Relaxed point defects in OsSrCa6Zn8C16O48 (R-3)

Each is one defect in a periodic cell, named by the atoms that it adds and removes. Nearby atoms may have rearranged, and its site needn't be the most stable one. Unless it was free, the lattice is the bulk crystal's, which may come from another functional.

O in place of one C atom (C15Ca6O49OsSrZn8, charge -2, atomic moments summing to 1.9 μB), loosely relaxed in r2SCAN:
80
Lattice="-4.8047 -8.322 0 -9.6094 0 0 -4.8047 -2.774 -10.6128" pbc="T T T"
Os -4.964 -2.733 -10.444
C -16.913 -9.719 -9.298
O -8.639 -9.659 -9.332
O -13.823 -4.39 -9.282
O -11.526 -2.532 -9.331
C -12.112 -9.74 -9.154
O -16.289 -8.609 -9.221
C -14.504 -5.532 -9.17
O -10.932 -5.433 -9.18
O -6.692 -2.6 -9.214
O -13.388 -9.755 -9.138
O -11.416 -8.674 -9.129
O -9.188 -6.822 -9.111
O -13.874 -6.622 -9.09
C -9.664 -5.607 -9.066
O -6.179 -5.472 -9.149
O -8.863 -4.604 -8.99
Zn -14.472 -8.303 -8.013
Zn -12.08 -4.192 -8.049
Zn -9.664 -8.403 -7.899
Zn -7.209 -4.21 -7.834
O -13.155 -2.804 -6.968
O -10.804 -7.06 -6.858
O -10.362 -3.806 -6.916
O -10.256 -10.001 -6.759
C -12.083 -6.949 -6.796
C -9.629 -2.767 -6.767
C -4.822 -2.813 -6.82
O -14.97 -9.913 -6.71
O -12.817 -8.005 -6.694
C -7.211 -7.007 -6.669
O -12.616 -5.771 -6.747
O -7.759 -5.844 -6.708
O -5.48 -3.912 -6.704
O -7.972 -8.062 -6.63
O -15.543 -7.125 -6.604
O -8.346 -2.904 -6.594
Sr -9.693 -5.58 -5.209
Ca -12.04 -1.511 -5.213
Ca -11.955 -9.656 -5.126
Ca -14.275 -5.593 -4.972
O -3.499 -3.572 -4.41
O -10.897 -3.449 -4.274
C -11.972 -4.143 -4.187
O -10.783 -7.847 -4.132
O -11.917 -5.413 -4.01
O -4.455 -1.157 -4.007
C -9.573 -8.235 -3.91
O -6.725 -5.466 -3.896
O -6.386 -3.248 -3.907
O -13.561 -7.525 -3.813
C -7.178 -4.262 -3.798
C -14.37 -8.511 -3.705
O -6.036 -8.341 -3.698
O -8.674 -7.335 -3.713
O -8.436 -4.089 -3.656
O -9.076 -1.387 -3.679
Zn -4.635 -2.921 -2.715
Zn -7.092 -6.982 -2.44
Zn -12.099 -6.834 -2.386
O -4.728 -5.058 -2.41
Zn -9.58 -2.921 -2.436
O -2.403 -2.421 -2.221
O -6.402 -0.955 -1.967
O -13.183 -5.416 -1.54
C -2.181 -1.375 -1.543
C -7.511 -1.226 -1.43
O -2.976 -0.393 -1.405
O -10.248 -6.696 -1.343
C -9.551 -5.605 -1.326
O -8.264 -5.642 -1.303
O -10.19 -4.472 -1.337
O -7.956 -2.401 -1.229
O -12.985 -8.435 -1.093
O -10.602 -1.389 -0.975
O -5.728 -6.995 -0.886
O -4.663 -2.763 -0.839
Ca -6.126 -4.476 -0.429
Ca -2.685 -3.89 -0.156
Ca -4.91 -0.524 -0.155

O in place of one C atom (C15Ca6O49OsSrZn8, charge -6), loosely relaxed in r2SCAN:
80
Lattice="-4.8047 -8.322 0 -9.6094 0 0 -4.8047 -2.774 -10.6128" pbc="T T T"
Os -4.848 -2.843 -10.426
O -14.12 -6.821 -9.355
O -13.802 -4.605 -9.424
O -8.496 -9.722 -9.349
O -8.993 -6.691 -9.256
O -10.88 -5.479 -9.332
C -9.594 -5.546 -9.291
O -8.894 -4.453 -9.31
O -6.657 -2.493 -9.317
C -14.588 -5.603 -9.235
C -16.809 -9.786 -9.143
C -12.027 -9.651 -9.149
O -11.354 -8.563 -9.13
O -11.39 -2.587 -9.08
O -13.304 -9.62 -8.997
O -6.227 -5.493 -9.011
O -16.237 -8.677 -8.813
Zn -9.565 -8.308 -8.139
Zn -11.891 -4.18 -7.99
Zn -7.268 -4.129 -7.994
Zn -14.488 -8.352 -7.866
O -12.724 -5.854 -7.263
C -12.09 -6.932 -6.982
O -10.145 -9.941 -6.89
O -10.821 -6.995 -6.88
O -10.16 -3.881 -6.86
O -13.082 -2.847 -6.874
C -4.747 -2.783 -6.854
C -7.342 -6.879 -6.761
O -7.855 -5.711 -6.776
O -5.475 -3.848 -6.751
C -9.518 -2.783 -6.781
O -8.218 -2.797 -6.787
O -14.931 -9.977 -6.669
O -12.814 -7.982 -6.716
O -8.105 -7.925 -6.728
O -15.673 -7.055 -6.648
Ca -11.85 -9.629 -5.267
Ca -14.182 -5.797 -5.176
O -11.98 -4.901 -5.053
Ca -16.374 -9.111 -5.039
Sr -9.707 -5.637 -4.948
C -12.221 -3.914 -4.264
O -8.303 -3.842 -4.165
O -11.427 -2.898 -4.173
O -10.552 -8.018 -4.103
O -6.556 -5.234 -4.061
C -9.324 -8.403 -4.021
C -14.312 -8.103 -3.997
O -8.378 -7.518 -4.036
C -7.043 -4.052 -4.019
O -4.196 -1.316 -4.007
O -8.866 -1.077 -3.989
O -6.288 -3.01 -3.872
O -3.779 -3.958 -3.719
O -13.378 -7.133 -3.523
O -5.782 -8.331 -3.098
Zn -9.524 -2.503 -2.861
O -10.7 -5.01 -2.776
Zn -4.763 -2.813 -2.431
Zn -7.015 -7.169 -2.254
Zn -12.076 -6.868 -2.128
O -9.941 -4.097 -1.884
O -7.853 -2.565 -1.477
O -5.951 -1.372 -1.46
O -5.639 -4.445 -1.365
O -3.037 -0.602 -1.432
O -2.993 -2.789 -1.274
C -7.238 -1.462 -1.28
O -8.242 -6.346 -1.184
O -3.649 -5.387 -1.236
C -2.387 -1.656 -1.166
C -4.893 -5.486 -1.136
O -7.889 -0.406 -0.949
O -5.468 -6.608 -0.84
O -10.754 -1.628 -0.803
O -11.035 -6.63 -0.627
Ca -7.703 -4.525 -0.341
Ca -9.507 -7.987 -0.182
Ca -11.432 -4.546 -0.226

O in place of one C atom (C15Ca6O49OsSrZn8, charge +1, atomic moments summing to 1 μB), loosely relaxed in r2SCAN:
80
Lattice="-4.8047 -8.322 0 -9.6094 0 0 -4.8047 -2.774 -10.6128" pbc="T T T"
Ca -9.637 -2.773 -10.605
O -8.588 -9.715 -9.411
O -13.783 -4.378 -9.42
O -6.565 -2.587 -9.364
C -16.882 -9.774 -9.273
C -14.444 -5.515 -9.287
O -8.837 -4.527 -9.257
C -11.957 -9.731 -9.212
O -16.216 -8.683 -9.196
O -11.262 -8.669 -9.176
O -13.792 -6.617 -9.242
C -9.617 -5.554 -9.174
O -6.106 -5.487 -9.21
O -10.896 -5.406 -9.245
O -11.497 -2.583 -9.226
O -13.235 -9.691 -9.145
O -9.104 -6.735 -9.117
Zn -14.413 -8.301 -8.004
Zn -12.054 -4.171 -8.011
Zn -7.186 -4.179 -8.003
Zn -9.625 -8.331 -7.928
O -10.383 -3.776 -6.883
O -13.138 -2.826 -6.869
O -10.207 -9.94 -6.788
O -12.796 -7.966 -6.758
O -10.773 -7.039 -6.807
C -7.172 -6.97 -6.783
C -12.049 -6.918 -6.812
O -7.658 -5.782 -6.806
O -12.593 -5.741 -6.799
O -5.514 -3.85 -6.816
C -9.598 -2.766 -6.815
C -4.815 -2.769 -6.84
O -14.882 -9.895 -6.73
O -7.964 -7.993 -6.728
O -15.505 -7.134 -6.723
O -8.316 -2.958 -6.735
Ca -12.062 -9.7 -5.307
Sr -9.57 -5.483 -5.33
Ca -4.81 -5.547 -5.29
Ca -11.997 -1.413 -5.327
O -3.649 -3.875 -4.053
O -10.914 -8.179 -3.873
O -11.566 -5.316 -3.898
C -12 -4.108 -3.922
O -11.162 -3.119 -3.919
O -6.4 -3.121 -3.925
O -4.283 -1.142 -3.916
C -14.423 -8.347 -3.778
C -9.625 -8.296 -3.821
O -6.101 -8.257 -3.797
O -13.696 -7.287 -3.848
O -8.885 -7.256 -3.75
O -6.644 -5.34 -3.777
C -7.163 -4.151 -3.782
O -8.432 -4.009 -3.725
O -9.049 -1.183 -3.747
Zn -11.994 -6.929 -2.691
Zn -4.777 -2.688 -2.718
Zn -7.195 -6.958 -2.602
Zn -9.625 -2.789 -2.577
O -4.647 -5.378 -1.948
O -13.013 -5.708 -1.459
O -2.99 -2.43 -1.535
O -7.799 -8.549 -1.398
O -10.373 -6.598 -1.387
O -8.337 -5.672 -1.358
C -9.625 -5.546 -1.398
O -10.173 -4.379 -1.381
O -5.086 -4.17 -1.359
O -6.037 -1.391 -1.441
C -2.369 -1.333 -1.365
O -7.986 -2.458 -1.342
C -7.311 -1.38 -1.323
O -12.717 -8.534 -1.143
O -10.674 -1.399 -1.145
O -5.687 -7.087 -1.044
Os -4.845 -8.281 -0.033
Ca -7.078 -4.212 -0.04
Ca -2.518 -4.145 -0.004

Sr in place of one O atom (C16Ca6O47OsSr2Zn8, charge +2), relaxed in r2SCAN:
80
Lattice="-4.8047 -8.322 0 -9.6094 0 0 -4.8047 -2.774 -10.6128" pbc="T T T"
Ca -12.08 -6.765 -10.552
Zn -6.861 -4.171 -10.05
O -13.691 -4.577 -9.568
O -8.739 -4.462 -9.456
O -11.343 -10.695 -9.402
O -8.56 -9.742 -9.404
O -8.97 -6.703 -9.321
C -9.491 -5.547 -9.268
C -16.876 -9.834 -9.197
C -11.999 -9.565 -9.197
C -14.363 -5.606 -9.204
O -6.065 -5.627 -9.154
O -11.482 -2.648 -9.188
O -16.197 -8.747 -9.085
O -11.335 -8.485 -9.133
O -10.743 -5.371 -9.069
O -13.259 -9.651 -9.018
O -13.765 -6.707 -8.92
Zn -9.616 -8.441 -8.023
Zn -14.576 -8.246 -7.801
Zn -11.655 -4.034 -7.734
Sr -7.428 -3.744 -7.296
O -8.058 -8.125 -6.823
O -5.129 -4.101 -6.756
C -4.634 -2.926 -6.808
O -12.97 -2.755 -6.842
O -5.438 -1.895 -6.829
C -7.402 -7.013 -6.7
O -9.9 -3.603 -6.702
O -15.073 -9.764 -6.569
O -10.823 -7.415 -6.645
O -6.121 -7.042 -6.595
C -12.015 -6.94 -6.613
O -8.026 -5.906 -6.632
O -12.211 -5.654 -6.551
C -9.418 -2.392 -6.468
O -13.017 -7.735 -6.439
Ca -7.333 -9.629 -5.189
Ca -11.916 -9.468 -5.165
Ca -14.296 -5.733 -5.237
Sr -9.92 -5.589 -5.143
O -6.531 -3.159 -4.053
O -3.754 -3.884 -3.987
C -7.213 -4.242 -3.852
O -11.262 -3.094 -3.916
O -4.536 -1.181 -3.941
C -9.664 -8.269 -3.777
O -8.778 -7.346 -3.797
O -6.606 -5.381 -3.831
C -12.107 -4.067 -3.769
O -9.003 -1.161 -3.754
C -14.419 -8.354 -3.676
O -6.092 -8.284 -3.71
O -10.922 -7.949 -3.732
O -8.489 -4.187 -3.737
O -13.729 -7.267 -3.617
O -11.655 -5.235 -3.505
Zn -9.584 -2.796 -2.708
Zn -4.958 -2.835 -2.688
Zn -7.167 -6.912 -2.585
Zn -12.125 -6.92 -2.439
O -3.091 -2.554 -1.625
C -2.463 -1.439 -1.595
O -7.873 -8.633 -1.509
O -7.913 -2.446 -1.527
O -5.529 -4.455 -1.433
O -10.75 -1.474 -1.411
C -7.229 -1.386 -1.397
O -5.939 -1.43 -1.447
O -13.258 -5.64 -1.345
C -4.92 -5.581 -1.313
C -9.562 -5.472 -1.276
O -12.608 -8.553 -1.169
O -10.477 -6.391 -1.23
O -8.319 -5.787 -1.226
O -9.928 -4.234 -1.232
O -5.608 -6.676 -1.132
Os -14.404 -8.335 -0.052
Ca -11.931 -4.406 -0.071
Ca -9.702 -8.186 -0.036

Sr in place of one O atom (C16Ca6O47OsSr2Zn8, charge +1, atomic moments summing to 0.6 μB), loosely relaxed in r2SCAN:
80
Lattice="-4.8047 -8.322 0 -9.6094 0 0 -4.8047 -2.774 -10.6128" pbc="T T T"
Ca -9.55 -2.772 -10.606
Ca -11.899 -6.805 -10.51
O -11.708 -10.554 -10.028
O -8.736 -4.693 -9.559
O -13.69 -4.467 -9.593
O -8.579 -9.735 -9.446
C -12.159 -9.517 -9.375
C -16.886 -9.754 -9.291
O -9.201 -6.859 -9.287
O -15.581 -5.663 -9.343
C -14.295 -5.564 -9.313
O -16.259 -8.632 -9.217
C -9.564 -5.629 -9.235
O -11.434 -2.54 -9.249
O -13.414 -9.496 -9.124
O -11.377 -8.562 -9.058
Zn -6.787 -3.938 -9.071
O -13.636 -6.624 -8.986
O -10.801 -5.348 -8.975
Zn -9.646 -8.561 -8.031
Zn -14.595 -8.168 -7.968
Zn -11.611 -3.94 -7.791
O -8.049 -8.232 -6.868
C -7.487 -7.071 -6.786
O -8.217 -6.026 -6.789
C -4.585 -2.972 -6.774
O -12.928 -2.751 -6.849
O -5.431 -1.976 -6.779
O -15.041 -9.716 -6.713
O -6.204 -6.977 -6.669
O -5.021 -4.168 -6.694
O -9.868 -3.559 -6.674
O -10.884 -7.496 -6.579
C -12.042 -6.934 -6.598
O -13.098 -7.672 -6.463
O -12.162 -5.647 -6.522
C -9.382 -2.333 -6.534
Sr -7.368 -3.901 -6.337
Ca -7.223 -9.63 -5.207
Ca -11.934 -9.318 -5.17
Ca -14.237 -5.855 -5.2
Sr -9.985 -5.62 -5.136
O -3.788 -3.917 -3.987
O -4.464 -1.186 -4.003
O -8.674 -7.356 -3.945
O -11.285 -3.145 -3.894
O -6.563 -3.081 -3.918
C -9.569 -8.269 -3.841
O -6.001 -8.209 -3.775
O -6.606 -5.318 -3.827
C -12.143 -4.112 -3.77
C -14.346 -8.396 -3.675
O -10.818 -7.936 -3.722
O -8.508 -4.152 -3.722
C -7.225 -4.186 -3.744
O -9.03 -1.254 -3.731
O -13.552 -7.378 -3.627
O -11.713 -5.295 -3.54
Zn -4.888 -2.755 -2.677
Zn -7.17 -6.907 -2.559
Zn -9.664 -2.808 -2.556
Zn -12.023 -6.966 -2.325
O -7.891 -8.603 -1.673
O -3.111 -2.498 -1.63
C -2.463 -1.388 -1.562
O -5.414 -4.434 -1.471
C -4.827 -5.575 -1.366
O -7.955 -2.506 -1.429
O -5.982 -1.479 -1.39
O -5.546 -6.656 -1.266
O -10.288 -6.584 -1.321
O -13.167 -5.651 -1.325
O -8.273 -5.631 -1.292
C -9.558 -5.519 -1.318
O -10.119 -4.361 -1.284
O -10.787 -1.438 -1.325
C -7.273 -1.435 -1.324
O -12.646 -8.601 -1.113
Os -4.893 -8.327 -0.101
Ca -2.502 -4.119 -0.038

Ca in place of one O atom (C16Ca7O47OsSrZn8, charge +2), loosely relaxed in r2SCAN:
80
Lattice="-4.8047 -8.322 0 -9.6094 0 0 -4.8047 -2.774 -10.6128" pbc="T T T"
Ca -11.962 -7.032 -10.534
Ca -7.344 -6.802 -10.461
O -13.791 -4.419 -9.407
O -8.502 -9.753 -9.3
O -8.8 -4.65 -9.322
C -16.822 -9.76 -9.191
C -9.65 -5.605 -9.197
O -10.921 -5.397 -9.233
O -6.631 -2.56 -9.226
O -11.361 -2.537 -9.199
O -13.33 -9.674 -9.089
C -12.046 -9.731 -9.132
O -11.353 -8.665 -9.095
O -16.2 -8.627 -9.081
O -9.216 -6.821 -9.146
C -14.42 -5.527 -9.137
O -13.751 -6.625 -9.046
O -6.076 -5.552 -8.988
Zn -9.609 -8.507 -8.105
Zn -12.019 -4.145 -8.098
Zn -14.523 -8.266 -8.03
Zn -7.127 -4.162 -7.989
O -10.162 -3.965 -7.034
C -9.501 -2.899 -6.851
O -5.387 -3.919 -6.776
O -12.967 -2.958 -6.766
O -8.212 -2.858 -6.849
C -4.647 -2.877 -6.779
O -9.982 -10.019 -6.731
O -8.286 -7.808 -6.682
O -11.039 -7.521 -6.739
C -12.226 -7.033 -6.692
C -7.355 -6.897 -6.707
O -7.699 -5.666 -6.708
O -15.738 -7.26 -6.59
O -12.428 -5.763 -6.644
O -13.21 -7.866 -6.52
O -10.137 -1.802 -6.442
Ca -11.815 -9.508 -5.455
Sr -9.828 -5.904 -5.418
Ca -7.454 -9.467 -5.336
Ca -14.463 -5.678 -5.324
Zn -9.689 -2.626 -4.653
C -7.343 -4.181 -3.959
O -8.651 -4.135 -4.04
O -6.682 -3.085 -4.023
O -10.862 -8.018 -3.867
O -3.808 -4.006 -3.856
O -11.453 -2.934 -3.906
C -9.612 -8.342 -3.776
O -5.989 -8.288 -3.793
O -8.704 -7.437 -3.825
O -6.75 -5.307 -3.837
C -12.142 -4.073 -3.825
O -4.447 -1.263 -3.82
O -8.86 -1.097 -3.804
C -14.327 -8.27 -3.743
O -13.658 -7.19 -3.658
O -11.515 -5.17 -3.745
Zn -5.116 -2.823 -2.747
Zn -12.012 -6.916 -2.452
Zn -7.201 -6.864 -2.526
Ca -9.845 -2.458 -1.943
O -5.954 -1.305 -1.522
O -10.294 -6.69 -1.421
O -8.359 -5.569 -1.415
O -5.314 -4.334 -1.411
O -13.089 -5.603 -1.328
C -9.642 -5.582 -1.323
C -4.751 -5.51 -1.321
C -7.222 -1.364 -1.3
O -12.733 -8.586 -1.19
O -7.561 -8.299 -1.237
O -5.525 -6.539 -1.15
O -7.776 -2.506 -1.227
O -10.259 -4.485 -1.091
O -2.167 -2.064 -0.964
C -1.797 -0.808 -0.883
Ca -4.695 -0.067 -0.009
Os -0.185 -0.034 -0.032

Ca in place of one O atom (C16Ca7O47OsSrZn8, charge -2), loosely relaxed in r2SCAN:
80
Lattice="-4.8047 -8.322 0 -9.6094 0 0 -4.8047 -2.774 -10.6128" pbc="T T T"
Os -4.808 -2.786 -10.376
Ca -10.107 -2.852 -10.239
O -6.789 -2.533 -9.486
O -11.454 -8.604 -9.366
O -10.918 -5.29 -9.38
C -12.139 -9.687 -9.334
O -9.116 -6.669 -9.336
C -9.643 -5.513 -9.256
O -13.426 -9.646 -9.157
O -8.561 -9.583 -9.241
C -14.489 -5.576 -9.157
O -6.15 -5.578 -9.237
O -13.794 -4.478 -9.25
O -16.141 -8.655 -9.067
O -8.918 -4.452 -9.109
C -16.909 -9.681 -8.951
O -13.811 -6.667 -9.027
O -11.561 -2.457 -8.593
Zn -9.747 -8.315 -8.123
Zn -7.265 -4.196 -8.107
Zn -14.406 -8.272 -7.906
Zn -12.205 -4.209 -7.945
O -10.762 -6.85 -7.205
O -10.405 -9.968 -7.083
O -5.672 -3.88 -7.039
C -5 -2.778 -7
O -7.949 -8.057 -6.852
C -12 -6.86 -6.897
O -12.674 -7.934 -6.772
C -7.237 -6.986 -6.785
O -7.795 -5.82 -6.792
O -3.743 -2.875 -6.793
O -15.557 -7.052 -6.67
O -12.559 -5.7 -6.655
O -8.406 -3.002 -6.68
O -14.801 -9.758 -6.578
C -9.643 -2.672 -6.637
O -10.574 -3.569 -6.532
Ca -11.96 -9.713 -5.343
Sr -9.722 -5.45 -5.261
Ca -4.894 -5.313 -5.312
Ca -11.96 -1.762 -5.309
O -10.654 -7.809 -4.812
C -9.422 -8.19 -4.669
O -9.18 -9.452 -4.634
O -6.419 -3.425 -4.485
O -8.587 -7.312 -4.164
O -13.938 -7.24 -4.062
O -13.022 -3.949 -4.107
C -14.531 -8.38 -3.976
O -9.046 -1.151 -3.997
C -7.152 -4.316 -3.937
O -6.198 -8.44 -3.843
O -6.598 -5.478 -3.742
C -11.834 -4.18 -3.685
O -8.386 -4.108 -3.648
O -11.023 -3.148 -3.626
O -11.401 -5.353 -3.425
Zn -12.364 -7.303 -2.681
Zn -7.071 -7.08 -2.592
Ca -9.922 -8.56 -2.529
Zn -9.411 -2.608 -2.507
Zn -4.9 -2.911 -2.26
O -7.772 -2.083 -1.576
O -7.807 -8.683 -1.41
O -13.166 -5.82 -1.445
O -8.138 -5.814 -1.399
C -4.828 -5.797 -1.274
C -7.117 -0.88 -1.348
O -5.494 -6.911 -1.211
C -9.392 -5.616 -1.225
O -5.443 -4.684 -1.194
O -2.799 -2.561 -1.164
C -2.268 -1.418 -1.232
O -10.57 -1.339 -1.151
O -10.219 -6.599 -1.147
O -9.793 -4.393 -1.058
O -7.646 -0.202 -0.324
Ca -7.379 -3.923 -0.185
Ca -11.944 -4.433 -0.077

Zn in place of one O atom (C16Ca6O47OsSrZn9, charge +2), loosely relaxed in r2SCAN:
80
Lattice="-4.8047 -8.322 0 -9.6094 0 0 -4.8047 -2.774 -10.6128" pbc="T T T"
Ca -11.99 -6.98 -10.58
Os -9.688 -11.045 -10.491
Ca -7.252 -6.892 -10.524
Ca -9.709 -2.853 -10.512
O -8.559 -9.582 -9.362
O -10.922 -5.251 -9.384
O -6.703 -2.564 -9.362
O -9.251 -6.742 -9.317
C -9.664 -5.524 -9.26
O -13.781 -4.331 -9.255
C -16.88 -9.676 -9.186
C -12.071 -9.727 -9.196
C -14.421 -5.459 -9.188
O -6.089 -5.47 -9.183
O -8.827 -4.544 -9.202
O -13.365 -9.677 -9.121
O -11.384 -8.656 -9.133
O -16.17 -8.599 -9.149
O -13.771 -6.569 -9.129
O -11.488 -2.486 -9.089
Zn -14.409 -8.25 -8.056
Zn -9.656 -8.348 -8.007
Zn -7.145 -4.199 -8.044
Zn -12.122 -4.08 -8.026
O -10.737 -6.957 -6.91
O -7.652 -5.909 -6.943
O -10.287 -9.939 -6.841
O -7.999 -8.109 -6.79
C -7.2 -7.094 -6.822
C -11.999 -6.783 -6.826
O -13.201 -2.796 -6.759
C -4.87 -2.757 -6.795
O -12.81 -7.785 -6.735
O -12.499 -5.594 -6.747
O -5.565 -3.847 -6.747
O -10.549 -3.621 -6.695
C -9.576 -2.802 -6.686
O -15.54 -7.289 -6.643
O -8.35 -3.24 -6.647
O -14.577 -9.853 -6.548
Ca -12.236 -9.676 -5.698
Ca -14.406 -5.653 -5.397
Sr -9.439 -5.469 -5.39
Ca -11.847 -1.434 -5.375
O -10.742 -8.296 -4.057
C -9.429 -8.424 -3.955
O -8.689 -7.398 -3.981
O -13.136 -4.161 -4.037
O -6.642 -5.305 -3.909
C -11.854 -4.224 -3.854
O -6.323 -3.081 -3.876
O -4.133 -1.288 -3.85
O -11.294 -5.369 -3.773
C -7.14 -4.131 -3.772
O -11.166 -3.132 -3.794
C -14.271 -8.337 -3.66
O -5.94 -8.296 -3.703
O -13.576 -7.249 -3.696
O -8.846 -1.167 -3.653
O -8.383 -3.935 -3.637
Zn -6.634 -1.394 -2.932
Zn -4.454 -3.04 -2.756
Zn -7.149 -6.98 -2.569
Zn -12.028 -6.783 -2.516
Zn -9.679 -2.795 -2.41
O -10.33 -6.733 -1.462
O -5.41 -4.391 -1.547
O -7.848 -8.525 -1.394
O -8.337 -5.718 -1.421
O -13.146 -5.574 -1.38
C -9.618 -5.64 -1.425
C -4.817 -5.535 -1.36
O -3.116 -2.431 -1.398
O -10.203 -4.498 -1.327
C -7.513 -1.309 -1.263
C -2.432 -1.324 -1.321
O -5.542 -6.586 -1.133
O -8.168 -2.406 -1.064
O -1.155 -1.41 -1.121
O -12.774 -8.474 -0.923

Zn in place of one O atom (C16Ca6O47OsSrZn9, charge -2), loosely relaxed in r2SCAN:
80
Lattice="-4.8047 -8.322 0 -9.6094 0 0 -4.8047 -2.774 -10.6128" pbc="T T T"
Ca -12.223 -6.989 -10.59
Os -9.557 -11.056 -10.502
O -6.638 -2.543 -9.395
O -9.031 -6.675 -9.264
O -10.859 -5.379 -9.309
C -11.987 -9.701 -9.24
C -16.681 -9.583 -9.166
O -13.279 -9.619 -9.155
O -8.339 -9.508 -9.163
O -11.291 -8.622 -9.23
O -15.967 -8.502 -9.177
C -9.577 -5.513 -9.233
O -8.828 -4.46 -9.196
O -13.663 -4.343 -9.195
O -11.286 -2.412 -9.202
O -6.012 -5.449 -9.074
C -14.34 -5.437 -9.012
O -13.684 -6.529 -8.806
Zn -9.575 -8.31 -8.15
Zn -11.942 -4.016 -8.098
Zn -7.182 -4.106 -8.016
Zn -14.382 -8.289 -7.917
O -10.139 -9.945 -6.992
O -10.746 -7.125 -6.959
O -10.252 -3.794 -6.978
C -4.756 -2.766 -6.896
O -7.998 -7.918 -6.814
O -5.489 -3.829 -6.791
O -13.086 -2.853 -6.811
C -9.568 -2.719 -6.825
O -14.96 -9.897 -6.72
C -11.99 -6.936 -6.718
C -7.24 -6.879 -6.749
O -7.747 -5.696 -6.728
O -8.276 -2.806 -6.73
O -12.793 -7.938 -6.612
O -15.572 -7.049 -6.63
O -12.385 -5.727 -6.47
Ca -11.767 -9.707 -5.349
Ca -7.287 -9.572 -5.325
Sr -9.881 -5.566 -5.273
Ca -4.824 -5.538 -5.284
O -11.368 -3.271 -4.477
O -4.65 -1.251 -4.267
O -13.624 -9.378 -4.084
C -9.653 -8.301 -4.107
O -10.861 -7.844 -4.133
O -8.659 -7.492 -4.078
O -6.564 -3.275 -3.973
O -15.562 -8.3 -3.865
C -14.267 -8.296 -3.884
C -12.124 -4.142 -3.913
O -3.797 -4 -3.89
O -6.672 -5.501 -3.825
C -7.256 -4.361 -3.822
O -13.653 -7.164 -3.727
O -8.533 -4.275 -3.716
O -11.551 -5.188 -3.43
Zn -9.663 -2.797 -2.941
Zn -5.109 -2.832 -2.652
Zn -7.099 -7.206 -2.542
Zn -12.122 -6.88 -2.408
O -3.3 -0.534 -1.854
O -5.998 -1.158 -1.825
O -5.615 -4.532 -1.452
O -10.367 -6.648 -1.396
C -2.851 -1.671 -1.366
C -7.206 -1.261 -1.363
O -8.22 -6.058 -1.302
C -4.905 -5.596 -1.291
O -3.737 -2.625 -1.28
O -5.518 -6.734 -1.16
C -9.474 -5.743 -1.189
O -3.621 -5.552 -1.243
O -7.724 -2.384 -1.158
Zn -10.544 -1.548 -1.241
O -12.624 -8.451 -1.11
O -9.754 -4.581 -0.773
Ca -11.924 -4.029 -0.069
Ca -4.742 -0.05 -0.085

Zn in place of one O atom (C16Ca6O47OsSrZn9, charge -4), loosely relaxed in r2SCAN:
80
Lattice="-4.8047 -8.322 0 -9.6094 0 0 -4.8047 -2.774 -10.6128" pbc="T T T"
Ca -14.358 -11.019 -10.601
Os -14.388 -2.782 -10.536
O -8.448 -9.608 -9.43
O -6.69 -2.532 -9.396
O -11.326 -8.604 -9.311
O -9.031 -6.692 -9.303
O -13.724 -4.479 -9.339
C -16.787 -9.774 -9.182
C -12.021 -9.676 -9.225
C -14.473 -5.529 -9.161
O -10.9 -5.461 -9.229
C -9.616 -5.543 -9.227
O -6.142 -5.487 -9.234
O -8.911 -4.463 -9.176
O -11.432 -2.608 -9.178
O -13.3 -9.617 -9.02
O -16.072 -8.711 -8.996
O -13.867 -6.655 -8.94
Zn -9.621 -8.322 -8.111
Zn -12.017 -4.181 -8
Zn -7.256 -4.098 -8.018
Zn -14.42 -8.335 -7.781
O -10.284 -10.001 -7.197
O -5.468 -3.895 -7.077
C -4.831 -2.773 -7.099
O -10.751 -7.005 -7.024
O -13.155 -2.786 -6.958
O -7.946 -7.936 -6.877
C -12.007 -6.917 -6.796
C -7.215 -6.886 -6.771
O -7.751 -5.712 -6.756
O -12.73 -7.97 -6.686
O -10.376 -3.819 -6.737
O -8.371 -2.83 -6.708
C -9.656 -2.747 -6.701
O -15.046 -9.92 -6.619
O -15.545 -7.003 -6.615
O -12.525 -5.733 -6.631
Ca -4.871 -5.306 -5.269
Ca -11.759 -9.625 -5.204
Ca -7.471 -9.648 -5.201
Sr -9.742 -5.699 -5.137
O -9.6 -9.181 -4.876
O -6.493 -3.553 -4.651
O -11.016 -7.542 -4.18
O -13.014 -3.796 -4.217
O -13.833 -7.138 -3.954
C -7.196 -4.383 -3.994
O -8.946 -1.051 -3.991
C -14.429 -8.284 -3.907
C -9.783 -8.31 -3.804
O -6.099 -8.336 -3.803
O -8.693 -7.413 -3.842
C -11.801 -3.938 -3.792
O -11.031 -2.89 -3.842
O -6.658 -5.54 -3.743
O -8.416 -4.147 -3.652
O -11.364 -5.044 -3.349
Zn -12.143 -7.044 -2.66
Zn -9.389 -2.61 -2.628
Zn -7.273 -7.134 -2.545
Zn -4.626 -3.108 -2.371
Zn -5.588 -1.125 -2.341
C -7.282 -1.174 -1.609
O -13.29 -5.625 -1.489
O -12.845 -8.367 -1.304
O -5.561 -6.864 -1.256
C -4.952 -5.721 -1.319
O -5.641 -4.653 -1.258
O -2.688 -2.677 -1.278
O -7.957 -2.329 -1.326
O -2.882 -0.445 -1.263
C -2.176 -1.508 -1.244
O -10.489 -1.427 -1.201
O -10.598 -6.387 -1.053
O -8.383 -6.044 -1.115
C -9.591 -5.583 -1.117
O -9.779 -4.313 -1.039
Ca -11.916 -4.459 -0.015
Ca -7.456 -4.032 -0.044
